Relaxed structures: I4/mmm Ba2HfS4(001) on Fm-3m MgSe(100)

5 cells of Ba2HfS4(001) on 8 of MgSe(100), with [120] along [001]; the film is strained by −0.9% and −0.9% in the plane and +0.7% along its normal. The learned potential PET-MAD placed the film on the substrate, for up to three pairs of terminations. DFT then relaxed up to 6 Å on each side of the interface, with the rest of the substrate held and the rest of the film rigid, and the same atoms of each slab alone.

The interface (30 Ba, 15 Hf, 56 Mg, 60 S and 56 Se atoms), relaxed in r2SCAN+rVV10:
217
Lattice="7.7089 7.7089 0 -7.7089 7.7089 0 0 0 53.76" pbc="T T F"
Se -1.921 1.92 6.721
Se -5.775 5.774 6.721
Se -1.921 5.774 6.721
Se 1.934 5.774 6.721
Se -5.775 9.629 6.721
Se -1.921 9.629 6.721
Se 1.933 9.629 6.721
Se -1.921 13.483 6.721
Mg -3.849 3.851 6.934
Mg 0.005 3.851 6.934
Mg -7.704 7.705 6.934
Mg -3.849 7.705 6.934
Mg 0.005 7.705 6.934
Mg 3.86 7.705 6.934
Mg -3.849 11.559 6.934
Mg 0.005 11.559 6.934
Mg -1.926 1.928 9.458
Mg 1.928 1.928 9.458
Mg -5.781 5.783 9.458
Mg -1.926 5.783 9.458
Mg 1.928 5.783 9.458
Mg 5.783 5.783 9.458
Mg -1.926 9.637 9.458
Mg 1.928 9.637 9.458
Se -0.002 3.852 9.565
Se 3.853 3.852 9.565
Se -3.856 7.706 9.565
Se -0.002 7.706 9.565
Se 3.853 7.706 9.565
Se 7.707 7.706 9.565
Se -0.002 11.561 9.565
Se 3.853 11.561 9.565
Mg 0 0 12.252
Se -1.927 1.927 12.252
Se 1.927 1.927 12.252
Mg -3.854 3.854 12.252
Mg 0 3.854 12.252
Mg 3.854 3.854 12.252
Se -5.782 5.782 12.252
Se -1.927 5.782 12.252
Se 1.927 5.782 12.252
Se 5.782 5.782 12.252
Mg -3.854 7.709 12.252
Mg 0 7.709 12.252
Mg 3.854 7.709 12.252
Se -1.927 9.636 12.252
Se 1.927 9.636 12.252
Mg 0 11.563 12.252
Se 0 0 14.978
Mg -1.927 1.927 14.978
Mg 1.927 1.927 14.978
Se -3.854 3.854 14.978
Se 0 3.854 14.978
Se 3.854 3.854 14.978
Mg -5.782 5.782 14.978
Mg -1.927 5.782 14.978
Mg 1.927 5.782 14.978
Mg 5.782 5.782 14.978
Se -3.854 7.709 14.978
Se 0 7.709 14.978
Se 3.854 7.709 14.978
Mg -1.927 9.636 14.978
Mg 1.927 9.636 14.978
Se 0 11.563 14.978
Mg 0 0 17.703
Se -1.927 1.927 17.703
Se 1.927 1.927 17.703
Mg -3.854 3.854 17.703
Mg 0 3.854 17.703
Mg 3.854 3.854 17.703
Se -5.782 5.782 17.703
Se -1.927 5.782 17.703
Se 1.927 5.782 17.703
Se 5.782 5.782 17.703
Mg -3.854 7.709 17.703
Mg 0 7.709 17.703
Mg 3.854 7.709 17.703
Se -1.927 9.636 17.703
Se 1.927 9.636 17.703
Mg 0 11.563 17.703
Se 3.808 3.849 20.31
Se -3.851 7.668 20.333
Se 0.047 7.7 20.325
Mg -1.913 9.638 20.337
Se 0.006 11.618 20.307
Mg -1.866 5.726 20.471
Mg -5.78 5.795 20.492
Mg 1.925 5.771 20.489
Mg 5.709 5.834 20.464
Se 3.824 7.745 20.549
Mg -5.838 9.569 20.476
Mg 5.774 9.639 20.55
Mg 1.978 9.703 20.463
Se 0.018 3.812 20.558
Se -3.822 3.883 20.556
Se 7.662 7.689 20.555
Mg -3.884 11.427 22.826
Mg -0.1 11.633 22.823
Mg -3.716 7.703 22.867
Mg 0.049 7.805 22.854
Se -1.887 9.652 22.915
Se 5.601 5.641 23.245
Se 1.802 9.795 23.243
Se 1.918 5.761 23.268
Se -1.795 5.906 23.263
Se -5.639 9.49 23.27
Se 1.898 13.508 23.274
Se 5.762 9.622 23.371
Mg 0.187 3.707 23.503
Mg -3.768 4.053 23.483
Mg 3.635 7.82 23.452
Mg -0.175 15.206 23.471
S 0.774 3.472 26.1
S -3.612 4.692 26.1
S 2.861 8.018 26.099
S -0.451 14.503 26.097
S -2.16 9.46 26.171
Ba 4.129 5.046 26.392
Ba -0.672 6.401 26.434
Ba -5.211 8.127 26.427
Ba 1.165 11.021 26.401
Ba 5.669 9.585 26.603
S -1.24 11.889 28.535
S 1.774 5.731 28.62
S 0.261 8.769 28.584
Hf -2.062 9.576 28.617
S -4.378 10.414 28.628
S 1.792 13.417 28.617
Hf -0.504 14.215 28.644
Hf 1.009 3.424 28.674
Hf -3.619 4.936 28.685
S -2.885 7.251 28.667
Hf 2.582 8.018 28.662
S 0.291 1.108 28.77
S -1.305 4.205 28.774
S 4.886 7.21 28.76
S 3.302 10.333 28.769
Ba 4.103 4.947 30.936
Ba -0.522 6.489 30.936
Ba -5.148 8.031 30.936
Ba 5.645 9.572 30.936
Ba 1.019 11.114 30.936
S 1.02 3.405 31.243
S -3.605 4.947 31.243
S 2.562 8.03 31.243
S -2.063 9.572 31.243
S -0.521 14.197 31.243
S 4.104 4.946 34.026
S -0.522 6.488 34.026
S -5.147 8.03 34.026
S 5.645 9.571 34.026
S 1.02 11.113 34.026
Ba 1.019 3.404 34.332
Ba -3.606 4.946 34.332
Ba 2.561 8.03 34.332
Ba -2.064 9.571 34.332
Ba -0.522 14.197 34.332
S 0.248 1.091 36.596
S -1.292 4.176 36.594
Hf 4.102 4.947 36.596
S 1.79 5.717 36.596
Hf -0.523 6.489 36.596
S -2.836 7.258 36.596
S 4.875 7.259 36.594
Hf -5.149 8.031 36.596
S 0.25 8.801 36.594
Hf 5.644 9.572 36.596
S -4.375 10.343 36.594
S 3.331 10.342 36.596
Hf 1.018 11.114 36.596
S -1.294 11.884 36.596
S 1.792 13.427 36.594
Ba 1.019 3.405 38.859
Ba -3.606 4.947 38.859
Ba 2.561 8.031 38.859
Ba -2.064 9.572 38.859
Ba -0.522 14.198 38.859
S 4.104 4.947 39.166
S -0.521 6.488 39.166
S -5.147 8.03 39.166
S 5.646 9.572 39.166
S 1.02 11.114 39.166
S 1.02 3.404 41.95
S -3.605 4.946 41.95
S 2.562 8.03 41.95
S -2.063 9.571 41.95
S -0.522 14.197 41.95
Ba 4.103 4.946 42.255
Ba -0.522 6.488 42.255
Ba -5.148 8.03 42.255
Ba 5.645 9.571 42.255
Ba 1.019 11.113 42.255
S 0.25 1.09 44.508
S -1.294 4.172 44.51
S 1.791 5.715 44.508
S -2.834 7.257 44.508
S 4.873 7.256 44.51
S 0.248 8.798 44.51
S -4.377 10.339 44.51
S 3.333 10.341 44.508
S -1.292 11.882 44.508
S 1.79 13.423 44.51
Hf 1.018 3.403 44.552
Hf -3.607 4.945 44.552
Hf 2.56 8.028 44.552
Hf -2.065 9.57 44.552
Hf -0.524 14.196 44.552
Ba 4.103 4.945 46.673
Ba -0.522 6.487 46.673
Ba -5.147 8.029 46.673
Ba 5.645 9.571 46.673
Ba 1.02 11.112 46.673
S 1.022 3.401 47.081
S -3.603 4.943 47.081
S 2.564 8.027 47.081
S -2.061 9.568 47.081
S -0.52 14.194 47.081

The strained slab of I4/mmm Ba2HfS4(001) alone (30 Ba, 15 Hf and 60 S atoms), relaxed in r2SCAN+rVV10:
105
Lattice="7.7089 7.7089 0 -7.7089 7.7089 0 0 0 34.56" pbc="T T F"
S 1.012 3.4 6.78
S -3.614 4.942 6.78
S 2.553 8.025 6.78
S -2.072 9.567 6.78
S -0.53 14.192 6.78
Ba 4.094 4.943 7.169
Ba -0.532 6.485 7.169
Ba -5.157 8.027 7.169
Ba 5.636 9.568 7.169
Ba 1.01 11.11 7.169
Hf 1.01 3.4 9.315
Hf -3.615 4.942 9.315
Hf 2.552 8.026 9.315
Hf -2.074 9.568 9.315
Hf -0.532 14.193 9.315
S 0.241 1.088 9.358
S -1.302 4.172 9.359
S 1.783 5.713 9.358
S -2.843 7.255 9.358
S 4.865 7.256 9.359
S 0.24 8.797 9.359
S -4.385 10.339 9.359
S 3.324 10.338 9.358
S -1.301 11.88 9.358
S 1.782 13.423 9.359
Ba 4.094 4.943 11.62
Ba -0.531 6.485 11.62
Ba -5.157 8.027 11.62
Ba 5.636 9.569 11.62
Ba 1.01 11.11 11.62
S 1.011 3.401 11.927
S -3.614 4.943 11.927
S 2.553 8.026 11.927
S -2.072 9.568 11.927
S -0.53 14.193 11.927
S 4.095 4.942 14.711
S -0.531 6.484 14.711
S -5.156 8.026 14.711
S 5.636 9.567 14.711
S 1.011 11.109 14.711
Ba 1.01 3.4 15.016
Ba -3.615 4.942 15.016
Ba 2.552 8.026 15.016
Ba -2.073 9.568 15.016
Ba -0.531 14.193 15.016
S 0.239 1.087 17.28
S -1.301 4.172 17.278
Hf 4.093 4.943 17.281
S 1.781 5.713 17.28
Hf -0.532 6.485 17.281
S -2.845 7.255 17.28
S 4.867 7.255 17.278
Hf -5.158 8.027 17.281
S 0.241 8.797 17.278
Hf 5.635 9.569 17.281
S -4.384 10.339 17.278
S 3.322 10.338 17.28
Hf 1.01 11.11 17.281
S -1.303 11.88 17.28
S 1.783 13.423 17.278
Ba 1.01 3.401 19.543
Ba -3.615 4.943 19.543
Ba 2.552 8.027 19.543
Ba -2.073 9.569 19.543
Ba -0.531 14.194 19.543
S 4.095 4.943 19.85
S -0.53 6.484 19.85
S -5.156 8.026 19.85
S 5.637 9.568 19.85
S 1.011 11.11 19.85
S 1.011 3.4 22.634
S -3.614 4.942 22.634
S 2.553 8.026 22.634
S -2.072 9.567 22.634
S -0.531 14.193 22.634
Ba 4.094 4.942 22.939
Ba -0.531 6.484 22.939
Ba -5.157 8.026 22.939
Ba 5.636 9.568 22.939
Ba 1.011 11.109 22.939
S 0.241 1.086 25.193
Hf 1.009 3.399 25.236
S -1.303 4.168 25.194
Hf -3.616 4.941 25.236
S 1.782 5.711 25.193
S -2.843 7.253 25.193
S 4.865 7.252 25.194
Hf 2.551 8.024 25.236
S 0.239 8.794 25.194
Hf -2.074 9.566 25.236
S -4.386 10.336 25.194
S 3.324 10.337 25.193
S -1.301 11.879 25.193
S 1.781 13.419 25.194
Hf -0.533 14.192 25.236
Ba 4.094 4.941 27.358
Ba -0.531 6.483 27.358
Ba -5.156 8.025 27.358
Ba 5.636 9.567 27.358
Ba 1.011 11.108 27.358
S 1.013 3.397 27.765
S -3.612 4.939 27.765
S 2.555 8.023 27.765
S -2.07 9.565 27.765
S -0.529 14.19 27.765
